Relaxed structures: Fd-3m ZnGa2O4(110) on Fm-3m Rb2Se(110)

1 cell of ZnGa2O4(110) on 1 of Rb2Se(110), with [1-10] along [1-10]; the film is strained by −4.0% and −4.0% in the plane and +3.5% along its normal. The learned potential PET-MAD placed the film on the substrate, for up to three pairs of terminations. DFT then relaxed up to 6 Å on each side of the interface, with the rest of the substrate held and the rest of the film rigid, and the same atoms of each slab alone.

The interface (28 Ga, 56 O, 14 Rb, 7 Se and 14 Zn atoms), relaxed in r2SCAN+rVV10:
119
Lattice="5.6517 0 0 0 7.9927 0 0 0 53.76" pbc="T T F"
Rb 2.819 1.882 6.713
Rb 2.82 6.105 6.713
Se 5.64 7.99 6.92
Se 2.818 3.995 9.47
Rb 5.649 2.016 9.618
Rb 5.647 5.972 9.623
Se 0 0 12.399
Rb 2.826 1.998 12.399
Rb 2.826 5.994 12.399
Rb 0 1.998 15.225
Se 2.826 3.996 15.225
Rb 0 5.994 15.225
Se 0 0 18.05
Rb 2.826 1.998 18.05
Rb 2.826 5.994 18.05
Rb 5.6 2.133 20.714
Se 2.825 4.045 20.855
Rb 0.039 6.022 20.941
Se 5.244 0.155 23.456
Rb 2.504 1.993 23.464
Rb 3.381 5.383 24.385
Ga 0.573 0.554 25.598
O 0.637 2.563 25.636
O 1.7 7.021 25.7
O 4.862 0.75 26.94
O 4.813 4.694 26.916
Zn 0.724 5.811 26.908
Zn 3.208 7.642 26.939
Ga 4.954 2.817 27.016
O 2.216 4.61 26.965
O 1.885 0.991 27.179
Ga 1.911 2.839 27.16
O 3.501 2.824 28.274
Ga 3.51 4.794 28.381
O 0.531 2.683 28.468
Ga 0.56 0.744 28.564
O 3.428 6.693 28.628
O 0.598 6.815 28.649
O 1.88 0.69 30.043
O 4.944 0.685 30.034
Zn 3.413 1.845 29.99
O 2.18 4.795 29.986
O 4.696 4.815 30
Ga 2.015 6.725 30.006
Ga 4.833 6.736 30.016
Zn 0.607 3.741 30.095
O 3.423 6.664 31.377
O 0.597 6.806 31.378
Ga 0.598 0.741 31.531
Ga 3.423 4.737 31.533
O 0.598 2.669 31.686
O 3.423 2.808 31.686
O 1.877 0.799 33.055
O 4.968 0.798 33.055
Ga 2.01 2.739 33.055
Ga 4.836 2.738 33.055
O 2.143 4.679 33.054
O 4.704 4.678 33.054
Zn 0.597 5.814 33.055
Zn 3.422 7.657 33.053
O 0.597 2.668 34.423
O 3.423 2.81 34.424
Ga 0.598 0.74 34.578
Ga 3.423 4.737 34.576
O 3.423 6.665 34.732
O 0.597 6.805 34.731
O 1.878 0.682 36.1
O 4.969 0.683 36.1
Zn 3.423 1.818 36.1
Zn 0.597 3.661 36.099
O 2.142 4.795 36.1
O 4.703 4.796 36.1
Ga 2.01 6.734 36.1
Ga 4.835 6.735 36.1
O 3.423 6.664 37.468
O 0.597 6.806 37.469
Ga 0.598 0.741 37.622
Ga 3.423 4.737 37.624
O 0.598 2.669 37.777
O 3.423 2.808 37.777
O 1.877 0.799 39.145
O 4.968 0.798 39.146
Ga 2.01 2.739 39.146
Ga 4.836 2.738 39.146
O 2.143 4.679 39.145
O 4.704 4.678 39.145
Zn 0.597 5.814 39.146
Zn 3.422 7.657 39.144
O 0.597 2.668 40.514
O 3.423 2.81 40.515
Ga 0.598 0.74 40.669
Ga 3.423 4.737 40.667
O 3.423 6.665 40.823
O 0.597 6.805 40.822
Zn 0.597 3.721 42.141
O 1.898 0.684 42.17
O 4.948 0.684 42.17
Zn 3.423 1.861 42.204
O 2.164 4.789 42.194
O 4.681 4.79 42.194
Ga 1.994 6.711 42.186
Ga 4.853 6.711 42.186
O 3.423 6.665 43.517
Ga 0.597 0.74 43.636
O 0.597 6.832 43.584
O 0.597 2.642 43.764
Ga 3.424 4.775 43.82
O 3.425 2.796 43.948
Zn 3.424 7.796 44.968
O 1.94 0.897 45.196
O 4.908 0.896 45.197
Ga 1.909 2.869 45.154
Ga 4.938 2.869 45.157
O 2.09 4.679 45.186
O 4.758 4.679 45.187
Zn 0.598 5.832 45.579
Ga 0.6 0.694 46.567
O 0.598 2.568 46.593
O 0.599 7.02 47.056

The strained slab of Fd-3m ZnGa2O4(110) alone (28 Ga, 56 O and 14 Zn atoms), relaxed in r2SCAN+rVV10:
98
Lattice="5.6517 0 0 0 7.9927 0 0 0 34.56" pbc="T T F"
O 5.314 7.068 6.525
O 0.523 2.533 6.607
Ga 0.481 0.661 6.748
O 2.107 0.769 7.677
Zn 0.537 5.816 7.77
Zn 3.67 7.543 7.823
Ga 1.946 2.797 7.933
O 2.045 4.661 7.921
O 4.697 4.666 8.028
Ga 4.949 2.882 8.112
O 4.931 0.968 8.222
O 3.376 2.817 9.232
Ga 3.338 4.796 9.346
O 0.704 2.654 9.411
Ga 0.563 0.767 9.624
O 3.424 6.706 9.585
O 0.608 6.849 9.602
O 1.897 0.695 11.012
Zn 3.417 1.87 10.955
Zn 0.596 3.734 11.043
O 2.153 4.818 10.971
O 4.672 4.79 10.977
Ga 2.016 6.74 10.976
Ga 4.834 6.708 10.973
O 4.936 0.692 11.057
O 3.421 6.668 12.352
O 0.595 6.809 12.353
Ga 0.595 0.744 12.506
Ga 3.421 4.74 12.508
O 0.595 2.673 12.661
O 3.421 2.812 12.661
O 1.875 0.803 14.029
O 4.966 0.802 14.03
Ga 2.007 2.742 14.03
Ga 4.834 2.741 14.03
O 2.141 4.683 14.029
O 4.702 4.681 14.029
Zn 0.595 5.818 14.03
Zn 3.42 7.66 14.028
O 0.595 2.672 15.398
O 3.421 2.813 15.399
Ga 0.595 0.744 15.553
Ga 3.421 4.741 15.551
O 3.421 6.669 15.707
O 0.595 6.808 15.706
O 1.876 0.685 17.075
O 4.967 0.686 17.075
Zn 3.421 1.821 17.075
Zn 0.594 3.664 17.074
O 2.14 4.798 17.075
O 4.701 4.799 17.075
Ga 2.008 6.738 17.075
Ga 4.833 6.739 17.075
O 3.421 6.668 18.443
O 0.595 6.809 18.444
Ga 0.595 0.744 18.596
Ga 3.421 4.74 18.599
O 0.595 2.673 18.752
O 3.421 2.812 18.752
O 1.875 0.803 20.12
O 4.966 0.802 20.12
Ga 2.007 2.742 20.121
Ga 4.834 2.741 20.121
O 2.141 4.683 20.12
O 4.702 4.681 20.12
Zn 0.595 5.818 20.121
Zn 3.42 7.66 20.119
O 0.595 2.672 21.488
O 3.421 2.813 21.489
Ga 0.595 0.744 21.644
Ga 3.421 4.741 21.642
O 3.421 6.669 21.797
O 0.595 6.808 21.797
O 1.896 0.687 23.145
O 4.946 0.688 23.145
Zn 0.594 3.725 23.116
Zn 3.421 1.864 23.179
O 2.162 4.793 23.169
O 4.679 4.794 23.169
Ga 1.991 6.714 23.161
Ga 4.851 6.715 23.161
O 3.421 6.668 24.492
Ga 0.595 0.743 24.611
O 0.595 6.836 24.558
O 0.595 2.645 24.739
Ga 3.421 4.778 24.795
O 3.423 2.8 24.923
Zn 3.421 7.8 25.942
Ga 1.907 2.873 26.129
Ga 4.936 2.873 26.132
O 1.938 0.901 26.17
O 4.906 0.899 26.172
O 2.087 4.683 26.161
O 4.756 4.682 26.162
Zn 0.596 5.835 26.553
Ga 0.598 0.697 27.542
O 0.596 2.572 27.568
O 0.597 7.024 28.031
